Relaxed surfaces of S3Al2 (R32)

Miller indices refer to the conventional cell with roughly a = 9.4 Å, c = 55.4 Å. A slab's termination, or an adsorbate's site, needn't be the most stable one. Unless it was free, the lattice is the bulk crystal's, which may come from another functional.

A (0001) slab (28 Al and 42 S atoms), relaxed in r2SCAN+rVV10:
70
Lattice="9.423 0 0 -4.7115 8.1605 0 0 0 29.0713" pbc="T T F"
S 7.402 0.39 6.958
S 1.348 1.556 6.958
S 4.711 2.72 6.958
S -1.345 3.886 6.959
S 2.018 5.053 6.959
S 5.385 6.215 6.958
S -0.673 7.382 6.959
Al 5.382 0.778 8.055
Al -0.672 1.943 8.053
Al 2.694 3.11 8.055
Al 6.058 4.273 8.055
Al 0 5.44 8.058
Al 3.365 6.607 8.053
Al -2.693 7.771 8.053
S 0 0 9.571
S 3.369 1.164 9.578
S 6.73 2.336 9.578
S 0.674 3.498 9.581
S 4.035 4.661 9.578
S -2.019 5.828 9.581
S 1.345 6.995 9.581
Al 0 0 11.734
Al 3.372 1.162 11.743
Al 6.731 2.339 11.743
Al 0.674 3.499 11.745
Al 4.032 4.659 11.743
Al -2.019 5.827 11.745
Al 1.344 6.995 11.745
S 7.405 0.396 12.748
S 1.352 1.549 12.748
S 5.377 6.215 12.748
S 4.711 2.72 12.765
S -1.343 3.887 12.766
S 2.017 5.054 12.766
S -0.674 7.38 12.766
S 4.038 0.781 16.305
S 0.666 1.945 16.324
S 6.728 3.106 16.305
S 3.369 4.274 16.305
S 0 5.44 16.306
S -3.36 6.611 16.324
S 2.694 7.765 16.324
Al 0 0 17.337
Al 6.056 1.165 17.326
Al 2.693 2.333 17.326
Al -0.68 3.501 17.328
Al 5.386 4.662 17.326
Al 2.019 5.821 17.328
Al -1.339 6.999 17.328
S 0 0 19.501
S 6.057 1.166 19.491
S 2.693 2.332 19.491
S -0.677 3.5 19.493
S 5.385 4.663 19.491
S 2.019 5.825 19.493
S -1.342 6.996 19.493
Al 2.019 0.389 21.019
Al 8.076 1.554 21.019
Al 4.711 2.72 21.014
Al 1.347 3.888 21.016
Al -2.018 5.05 21.016
Al 4.039 6.217 21.019
Al 0.671 7.383 21.016
S 4.038 0.779 22.112
S 0.673 1.945 22.113
S 6.73 3.108 22.112
S 3.367 4.274 22.112
S 0 5.44 22.114
S -3.363 6.605 22.113
S 2.69 7.771 22.113

A (0001) slab (28 Al and 42 S atoms), relaxed in r2SCAN+rVV10:
70
Lattice="9.423 0 0 -4.7115 8.1605 0 0 0 29.0299" pbc="T T F"
S 4.039 0.775 6.961
S 0.672 1.942 6.96
S 6.732 3.11 6.961
S 3.363 4.275 6.961
S 0 5.44 6.963
S -3.365 6.608 6.96
S 2.693 7.771 6.96
Al 0 0 7.979
Al 6.059 1.166 7.975
Al 2.692 2.33 7.975
Al -0.671 3.497 7.98
Al 5.383 4.664 7.975
Al 2.019 5.83 7.98
Al -1.347 6.994 7.98
S 0 0 10.144
S 6.062 1.166 10.139
S 2.69 2.328 10.139
S -0.67 3.498 10.146
S 5.383 4.667 10.139
S 2.017 5.832 10.146
S -1.347 6.992 10.146
Al 2.019 0.387 11.669
Al 8.079 1.555 11.669
Al 4.711 2.72 11.65
Al 1.34 3.884 11.669
Al -2.018 5.059 11.669
Al 4.037 6.219 11.669
Al 0.678 7.379 11.669
S 4.046 0.776 12.752
S 0.675 1.939 12.769
S 6.728 3.116 12.752
S 3.36 4.268 12.752
S 0 5.44 12.773
S -3.369 6.607 12.769
S 2.695 7.775 12.769
S 0 0 16.257
S 3.36 1.172 16.278
S 6.728 2.324 16.278
S 0.675 3.501 16.261
S 4.046 4.665 16.278
S -2.017 5.826 16.261
S 1.342 6.994 16.261
Al 7.405 0.382 17.361
Al 1.34 1.557 17.361
Al 4.711 2.72 17.38
Al -1.344 3.885 17.361
Al 2.019 5.054 17.361
Al 5.39 6.222 17.361
Al -0.675 7.382 17.361
S 5.383 0.774 18.891
S -0.67 1.943 18.884
S 2.69 3.112 18.891
S 6.062 4.275 18.891
S 0 5.44 18.885
S 3.364 6.609 18.884
S -2.694 7.769 18.884
Al 5.383 0.776 21.055
Al -0.671 1.943 21.05
Al 2.692 3.111 21.055
Al 6.059 4.274 21.055
Al 0 5.44 21.051
Al 3.364 6.607 21.05
Al -2.693 7.77 21.05
S 0 0 22.067
S 3.363 1.165 22.069
S 6.732 2.33 22.069
S 0.672 3.498 22.07
S 4.039 4.665 22.069
S -2.018 5.83 22.07
S 1.346 6.993 22.07
